Relaxed structures: Cc Cu2SiS3(010) on Pm-3m SrZrO3(110)

2 cells of Cu2SiS3(010) on 3 of SrZrO3(110), with [101] along [1-11]; the film is strained by −0.3% and −2.4% in the plane and +0.9% along its normal. The learned potential PET-MAD placed the film on the substrate, for up to three pairs of terminations. DFT then relaxed up to 6 Å on each side of the interface, with the rest of the substrate held and the rest of the film rigid, and the same atoms of each slab alone.

The interface (32 Cu, 63 O, 48 S, 16 Si, 21 Sr and 21 Zr atoms), relaxed in r2SCAN+rVV10:
201
Lattice="4.1398 5.8546 0 -8.2797 5.8546 0 0 0 56" pbc="T T F"
O -6.205 4.827 7.065
O -2.065 4.827 7.065
O 2.075 4.827 7.065
O 0.002 2.68 7.773
O -4.138 8.534 7.773
O 0.002 8.535 7.773
Sr 0.002 0.119 7.922
Sr -4.138 5.974 7.922
Sr 0.002 5.974 7.922
Zr -2.068 3.133 7.976
Zr 2.072 3.133 7.976
Zr -2.068 8.988 7.976
O -6.208 7.019 9.136
O -2.068 7.019 9.136
O 2.071 7.019 9.136
O -2.071 4.005 9.736
O 2.069 4.005 9.736
O -2.071 9.86 9.736
Zr -6.21 5.888 10.813
Zr -2.07 5.888 10.813
Zr 2.07 5.888 10.813
O -4.139 5.761 10.854
O 0 5.761 10.854
O -4.139 11.615 10.854
Sr -4.14 3.079 11.02
Sr 0 3.079 11.02
Sr -4.14 8.934 11.02
O -2.07 1.464 12.33
O -6.21 4.391 12.33
O -2.07 4.391 12.33
O 2.07 4.391 12.33
O -6.21 7.318 12.33
O -2.07 7.318 12.33
Sr 0 0 13.793
O -4.14 2.927 13.793
Zr -2.07 2.927 13.793
O 0 2.927 13.793
Zr 2.07 2.927 13.793
Sr -4.14 5.855 13.793
Sr 0 5.855 13.793
O -4.14 8.782 13.793
Zr -2.07 8.782 13.793
O -2.07 1.464 15.257
O -6.21 4.391 15.257
O -2.07 4.391 15.257
O 2.07 4.391 15.257
O -6.21 7.318 15.257
O -2.07 7.318 15.257
O 0 0 16.721
Sr -4.14 2.927 16.721
Sr 0 2.927 16.721
Zr -6.21 5.855 16.721
O -4.14 5.855 16.721
Zr -2.07 5.855 16.721
O 0 5.855 16.721
Zr 2.07 5.855 16.721
Sr -4.14 8.782 16.721
O -2.07 1.464 18.184
O -6.21 4.391 18.184
O -2.07 4.391 18.184
O 2.07 4.391 18.184
O -6.21 7.318 18.184
O -2.07 7.318 18.184
Sr 0 0 19.648
O -4.14 2.927 19.648
Zr -2.07 2.927 19.648
O 0 2.927 19.648
Zr 2.07 2.927 19.648
Sr -4.14 5.855 19.648
Sr 0 5.855 19.648
O -4.14 8.782 19.648
Zr -2.07 8.782 19.648
O -2.07 1.464 21.112
O -6.21 4.391 21.112
O -2.07 4.391 21.112
O 2.07 4.391 21.112
O -6.21 7.318 21.112
O -2.07 7.318 21.112
Sr -0.136 2.749 22.416
Sr -4.045 8.762 22.376
O -4.13 6.101 22.468
Sr 0.14 8.652 22.483
Zr -6.169 5.871 22.606
Zr -2.088 5.852 22.572
O -0.025 5.781 22.72
O -4.123 11.645 22.731
Zr 2.057 5.618 22.783
O 2.067 3.472 23.23
O -2.109 1.679 23.824
O -5.84 4.153 23.833
O -2.469 4.434 24.092
O -2.067 7.099 24.279
O -6.16 6.893 24.461
O 2.067 5.194 24.94
O 0.005 2.878 25.048
Zr 2.061 3.132 25.117
O -4.145 8.699 25.141
Zr -2.071 8.824 25.349
Zr -2.098 2.983 25.351
Sr -4.136 5.968 25.435
Sr 0.072 0.219 25.466
Sr -0.113 5.979 25.533
O 0.024 8.476 25.598
O -2.574 10.46 26.673
O -1.504 4.412 26.867
S -0.664 1.684 27.909
S 1.45 4.29 27.856
S -2.303 7.708 27.871
Si -0.652 3.821 28.13
S -4.329 4.583 28.25
Si -2.215 9.899 28.171
Cu 1.814 6.305 28.704
Cu -4.078 6.728 28.78
Cu 0.416 0.951 29.841
S -3.482 10.424 29.766
Cu 2.589 3.96 29.867
Cu -1.617 6.82 29.881
S -1.329 4.58 29.954
S -5.659 7.536 30.12
Cu -3.455 3.861 30.195
S 0.576 7.46 30.158
S -0.459 1.605 31.836
Si -4.569 6.94 31.825
S -2.556 7.503 31.835
Cu -2.601 9.766 31.757
Cu -0.429 3.841 31.873
S 1.666 4.689 31.907
Si 1.668 6.908 31.856
S -4.61 4.71 31.951
S -5.633 7.639 33.625
S 0.577 7.639 33.625
Si -3.503 3.994 33.733
Si 2.706 3.994 33.733
S -1.502 4.563 33.723
S -3.572 10.418 33.723
Cu 0.521 0.959 33.774
Cu -1.549 6.814 33.774
S -4.563 4.564 35.443
S 1.646 4.564 35.443
Cu -4.657 6.818 35.51
Cu 1.553 6.818 35.51
Cu -0.522 3.893 35.645
Cu -2.592 9.747 35.645
S -0.423 1.64 35.711
S -2.493 7.494 35.711
Si 0.639 1.068 37.42
Cu -3.62 3.885 37.38
Cu 2.59 3.885 37.38
Si -1.431 6.922 37.42
S -5.639 7.489 37.432
S 0.571 7.489 37.432
S -1.496 4.713 37.531
S -3.566 10.567 37.531
S -0.459 1.785 39.206
S -2.528 7.639 39.206
Si -0.399 3.994 39.314
S -4.607 4.563 39.304
S 1.603 4.563 39.304
Si -2.468 9.849 39.314
Cu -4.654 6.814 39.355
Cu 1.556 6.814 39.355
S -1.458 4.564 41.024
S -3.529 10.419 41.024
Cu 0.518 0.963 41.091
Cu -1.552 6.818 41.091
Cu -3.627 3.893 41.226
Cu 2.583 3.893 41.226
S -5.597 7.494 41.292
S 0.612 7.494 41.292
S -0.464 1.634 43.013
Cu -0.515 3.885 42.961
Si -4.536 6.922 43.001
Si 1.674 6.922 43.001
S -2.534 7.489 43.013
Cu -2.585 9.739 42.961
S -4.601 4.713 43.112
S 1.609 4.713 43.112
S -5.618 7.637 44.803
S 0.592 7.637 44.803
Si -3.519 3.996 44.904
Si 2.691 3.996 44.904
S -1.507 4.559 44.881
S -3.577 10.413 44.881
Cu 0.519 0.97 44.953
Cu -1.551 6.824 44.953
S -4.582 4.581 46.597
S 1.627 4.581 46.597
Cu -4.704 6.865 46.81
Cu 1.506 6.865 46.81
S -0.407 1.695 46.886
Cu -0.61 4.078 46.945
S -2.477 7.55 46.886
Cu -2.68 9.933 46.945
Cu -3.199 3.597 48.017
Cu -5.269 9.452 48.017
Si -7.32 6.488 48.057
Si -1.111 6.488 48.057
S -5.645 7.421 48.816
S 0.565 7.421 48.816
S -1.497 4.669 48.951
S -3.567 10.524 48.951

The strained slab of Cc Cu2SiS3(010) alone (32 Cu, 48 S and 16 Si atoms), relaxed in r2SCAN+rVV10:
96
Lattice="4.1398 5.8546 0 -8.2797 5.8546 0 0 0 34.56" pbc="T T F"
S -0.442 1.747 6.695
S -2.517 7.597 6.694
S -4.586 4.496 6.826
S 1.626 4.504 6.821
Si -0.058 3.575 7.596
Cu -4.232 6.532 7.603
Cu 1.981 6.539 7.603
Si -2.133 9.424 7.598
Cu 0.452 1.162 8.691
Cu -1.617 7.021 8.689
S -3.512 10.507 8.75
Cu -3.631 3.937 8.828
Cu 2.57 3.933 8.822
S -1.437 4.656 8.75
S -5.6 7.51 9.052
S 0.611 7.513 9.052
Cu -0.513 3.91 10.683
Cu -2.584 9.765 10.682
S -0.455 1.645 10.764
S -4.573 4.718 10.842
S 1.637 4.718 10.841
Si -4.538 6.938 10.757
Si 1.672 6.938 10.757
S -2.525 7.5 10.764
S -5.623 7.65 12.538
S 0.587 7.65 12.538
Si -3.493 4.005 12.646
Si 2.717 4.005 12.646
S -1.491 4.574 12.636
S -3.561 10.429 12.636
Cu 0.531 0.97 12.688
Cu -1.539 6.824 12.688
S -4.553 4.575 14.357
S 1.657 4.575 14.357
Cu -4.646 6.829 14.423
Cu 1.563 6.829 14.423
S -0.412 1.65 14.625
Cu -0.512 3.903 14.558
S -2.482 7.505 14.625
Cu -2.582 9.758 14.558
Si 0.649 1.078 16.334
Cu -3.61 3.896 16.294
Cu 2.6 3.896 16.294
Si -1.42 6.933 16.334
S -5.628 7.5 16.345
S 0.581 7.5 16.345
S -1.486 4.723 16.444
S -3.556 10.578 16.444
S -0.448 1.795 18.119
S -2.518 7.65 18.119
Si -0.388 4.005 18.227
S -4.596 4.574 18.218
S 1.613 4.574 18.218
Si -2.458 9.86 18.227
Cu -4.644 6.824 18.269
Cu 1.566 6.824 18.269
S -1.448 4.575 19.938
S -3.518 10.429 19.938
Cu 0.528 0.974 20.004
Cu -1.541 6.829 20.004
Cu -3.617 3.903 20.139
Cu 2.593 3.903 20.139
S -5.587 7.505 20.206
S 0.622 7.505 20.206
S -0.454 1.645 21.926
Cu -0.505 3.896 21.875
Si -4.525 6.933 21.915
Si 1.684 6.933 21.915
S -2.523 7.5 21.926
Cu -2.575 9.75 21.875
S -4.591 4.723 22.025
S 1.619 4.723 22.025
S -5.607 7.648 23.716
S 0.602 7.648 23.716
Si -3.508 4.007 23.818
Si 2.701 4.007 23.818
S -1.496 4.569 23.794
S -3.567 10.424 23.794
Cu 0.529 0.981 23.867
Cu -1.54 6.835 23.867
S -4.572 4.592 25.51
S 1.638 4.592 25.51
Cu -4.693 6.875 25.724
Cu 1.516 6.876 25.724
S -0.396 1.706 25.799
S -2.466 7.561 25.799
Cu -0.6 4.089 25.858
Cu -2.67 9.944 25.858
Cu -3.188 3.608 26.93
Cu -5.258 9.463 26.93
Si -7.31 6.499 26.971
Si -1.1 6.499 26.971
S -5.635 7.431 27.73
S 0.575 7.431 27.73
S -1.486 4.68 27.864
S -3.556 10.535 27.864
